Relaxed structures from a DFT study of these cases:
- P in place of one Rh atom in the top plane of the Rh(100) surface
- P in place of one Rh atom 1.8 Å below the Rh(100) surface
- P in place of one Rh atom 3.7 Å below the Rh(100) surface

They can include metastable forms, forms that only their symmetry keeps from distorting, and reference structures, such as a clean host or a free molecule. Many lattices were held, and may come from another functional. Learned potentials proposed many of the starting structures, and made any amorphous part.

A slab (1 P and 47 Rh atoms), relaxed in rev-vdW-DF2 with the first 16 atoms held:
48
Lattice="7.6136 0 0 0 7.6136 0 0 0 23" pbc="T T F"
Rh 1.903 0 5.5
Rh 5.71 0 5.5
Rh 0 1.903 5.5
Rh 3.807 1.903 5.5
Rh 1.903 3.807 5.5
Rh 5.71 3.807 5.5
Rh 0 5.71 5.5
Rh 3.807 5.71 5.5
Rh 0 0 7.403
Rh 3.807 0 7.403
Rh 1.903 1.903 7.403
Rh 5.71 1.903 7.403
Rh 0 3.807 7.403
Rh 3.807 3.807 7.403
Rh 1.903 5.71 7.403
Rh 5.71 5.71 7.403
Rh 1.903 0.007 9.301
Rh 5.71 0.004 9.294
Rh 3.812 1.904 9.295
Rh 7.608 1.904 9.295
Rh 1.903 3.802 9.301
Rh 5.71 3.806 9.291
Rh 3.815 5.708 9.3
Rh 7.606 5.708 9.3
Rh 0.026 0.003 11.226
Rh 3.781 0.003 11.226
Rh 1.903 1.904 11.218
Rh 5.71 1.896 11.212
Rh 0.003 3.808 11.211
Rh 3.804 3.808 11.211
Rh 1.903 5.72 11.232
Rh 5.71 5.717 11.198
Rh 0.004 1.906 13.099
Rh 3.803 1.906 13.099
Rh 1.903 3.837 13.109
Rh 5.71 3.813 13.085
Rh 0.016 5.695 13.121
Rh 3.791 5.695 13.121
Rh 5.71 7.606 13.063
Rh 1.903 7.577 13.169
Rh 5.71 1.933 14.927
Rh 3.824 3.791 14.915
Rh 7.597 3.791 14.914
Rh 5.71 5.672 14.911
Rh 1.903 1.975 15.017
Rh 3.932 7.59 15.002
Rh 7.488 7.59 15.002
P 1.903 7.448 15.826

A slab (1 P and 47 Rh atoms), relaxed in rev-vdW-DF2 with the first 16 atoms held:
48
Lattice="7.6136 0 0 0 7.6136 0 0 0 23" pbc="T T F"
Rh 1.903 0 5.5
Rh 5.71 0 5.5
Rh 0 1.903 5.5
Rh 3.807 1.903 5.5
Rh 1.903 3.807 5.5
Rh 5.71 3.807 5.5
Rh 0 5.71 5.5
Rh 3.807 5.71 5.5
Rh 0 0 7.403
Rh 3.807 0 7.403
Rh 1.903 1.903 7.403
Rh 5.71 1.903 7.403
Rh 0 3.807 7.403
Rh 3.807 3.807 7.403
Rh 1.903 5.71 7.403
Rh 5.71 5.71 7.403
Rh 1.903 0.003 9.298
Rh 5.71 0.006 9.296
Rh 3.813 1.903 9.296
Rh 7.608 1.903 9.296
Rh 1.903 3.804 9.298
Rh 5.71 3.801 9.296
Rh 3.81 5.71 9.298
Rh 7.611 5.71 9.298
Rh 3.809 0.002 11.216
Rh 7.612 0.002 11.216
Rh 1.903 1.904 11.191
Rh 5.71 1.903 11.243
Rh 3.809 3.805 11.216
Rh 7.612 3.805 11.216
Rh 1.903 5.71 11.212
Rh 5.711 5.71 11.191
Rh 0.011 1.903 13.121
Rh 3.796 1.904 13.121
Rh 1.903 3.81 13.127
Rh 5.71 3.818 13.121
Rh 0.003 5.71 13.128
Rh 3.805 5.71 13.126
Rh 1.903 7.612 13.127
Rh 5.71 7.603 13.121
P 1.908 5.714 14.69
Rh 3.811 0.004 14.965
Rh 7.609 0.004 14.965
Rh 1.903 1.904 14.955
Rh 5.71 1.903 14.955
Rh 3.811 3.803 14.965
Rh 7.609 3.802 14.965
Rh 5.71 5.71 14.955

A slab (1 P and 47 Rh atoms), relaxed in rev-vdW-DF2 with the first 16 atoms held:
48
Lattice="7.6136 0 0 0 7.6136 0 0 0 23" pbc="T T F"
Rh 1.903 0 5.5
Rh 5.71 0 5.5
Rh 0 1.903 5.5
Rh 3.807 1.903 5.5
Rh 1.903 3.807 5.5
Rh 5.71 3.807 5.5
Rh 0 5.71 5.5
Rh 3.807 5.71 5.5
Rh 0 0 7.403
Rh 3.807 0 7.403
Rh 1.903 1.903 7.403
Rh 5.71 1.903 7.403
Rh 0 3.807 7.403
Rh 3.807 3.807 7.403
Rh 1.903 5.71 7.403
Rh 5.71 5.71 7.403
Rh 0 1.903 9.308
Rh 3.807 1.903 9.298
Rh 1.905 3.808 9.289
Rh 5.709 3.808 9.289
Rh 0 5.71 9.298
Rh 3.807 5.71 9.29
Rh 1.905 7.612 9.289
Rh 5.709 7.612 9.289
Rh 0 0.026 11.224
Rh 1.877 1.903 11.224
Rh 5.737 1.903 11.224
Rh 0 3.78 11.224
Rh 3.807 3.81 11.201
Rh 1.907 5.71 11.201
Rh 5.707 5.71 11.201
Rh 3.807 7.61 11.201
Rh 1.881 0.022 13.09
Rh 5.733 0.022 13.09
Rh 3.807 1.903 13.056
Rh 1.881 3.785 13.09
Rh 5.732 3.785 13.09
Rh 0 5.71 13.056
Rh 3.807 5.71 13.135
Rh 0 0.019 14.909
Rh 3.807 0.009 14.917
Rh 1.884 1.903 14.909
Rh 5.73 1.903 14.909
Rh 0 3.787 14.909
Rh 3.807 3.797 14.917
Rh 1.894 5.71 14.917
Rh 5.719 5.71 14.917
P 0 1.903 16.239

A slab (1 P and 47 Rh atoms), relaxed in rev-vdW-DF2 with the first 16 atoms held:
48
Lattice="7.6136 0 0 0 7.6136 0 0 0 23" pbc="T T F"
Rh 1.903 0 5.5
Rh 5.71 0 5.5
Rh 0 1.903 5.5
Rh 3.807 1.903 5.5
Rh 1.903 3.807 5.5
Rh 5.71 3.807 5.5
Rh 0 5.71 5.5
Rh 3.807 5.71 5.5
Rh 0 0 7.403
Rh 3.807 0 7.403
Rh 1.903 1.903 7.403
Rh 5.71 1.903 7.403
Rh 0 3.807 7.403
Rh 3.807 3.807 7.403
Rh 1.903 5.71 7.403
Rh 5.71 5.71 7.403
Rh 0 1.903 9.298
Rh 3.806 1.903 9.294
Rh 1.905 3.809 9.294
Rh 5.708 3.809 9.293
Rh 0 5.71 9.294
Rh 3.807 5.71 9.297
Rh 1.906 7.611 9.294
Rh 5.708 7.612 9.293
Rh 0 0.013 11.21
Rh 3.807 -0.001 11.214
Rh 1.89 1.904 11.211
Rh 5.724 1.904 11.21
Rh -0.001 3.794 11.21
Rh 3.807 3.808 11.213
Rh 1.905 5.71 11.215
Rh 5.71 5.71 11.212
Rh 1.88 0.025 13.099
Rh 5.734 0.021 13.094
Rh 3.81 1.903 13.096
Rh 1.881 3.782 13.098
Rh 5.733 3.786 13.093
Rh 0.001 5.709 13.096
Rh 3.807 5.71 13.086
P 0.028 1.895 13.798
Rh 3.814 3.837 14.936
Rh 1.936 5.708 14.936
Rh 5.681 5.709 14.936
Rh 3.814 7.583 14.936
Rh 1.993 1.903 14.997
Rh 5.649 1.903 14.973
Rh 0.002 3.878 14.982
Rh 0.002 7.534 14.989

A slab (1 P and 47 Rh atoms), relaxed in rev-vdW-DF2 with the first 16 atoms held:
48
Lattice="7.6136 0 0 0 7.6136 0 0 0 23" pbc="T T F"
Rh 1.903 0 5.5
Rh 5.71 0 5.5
Rh 0 1.903 5.5
Rh 3.807 1.903 5.5
Rh 1.903 3.807 5.5
Rh 5.71 3.807 5.5
Rh 0 5.71 5.5
Rh 3.807 5.71 5.5
Rh 0 0 7.403
Rh 3.807 0 7.403
Rh 1.903 1.903 7.403
Rh 5.71 1.903 7.403
Rh 0 3.807 7.403
Rh 3.807 3.807 7.403
Rh 1.903 5.71 7.403
Rh 5.71 5.71 7.403
Rh 1.903 0 9.288
Rh 5.711 0 9.288
Rh 0 1.915 9.307
Rh 3.807 1.904 9.288
Rh 1.891 3.807 9.307
Rh 5.722 3.807 9.307
Rh 0 5.698 9.307
Rh 3.807 5.71 9.288
Rh 0 0 11.205
Rh 3.807 0 11.213
Rh 1.907 1.899 11.202
Rh 5.706 1.899 11.202
Rh 3.807 3.807 11.205
Rh 1.908 5.714 11.202
Rh 5.706 5.714 11.202
P 0.008 3.813 11.263
Rh 1.902 0 13.119
Rh 5.712 0 13.119
Rh 0 1.925 13.094
Rh 3.807 1.905 13.119
Rh 1.882 3.807 13.094
Rh 5.733 3.807 13.093
Rh 0 5.689 13.094
Rh 3.807 5.709 13.119
Rh 0 0 14.936
Rh 3.807 0 14.934
Rh 1.904 1.903 14.938
Rh 5.71 1.903 14.938
Rh 0 3.807 14.939
Rh 3.808 3.807 14.936
Rh 1.904 5.711 14.939
Rh 5.71 5.711 14.938
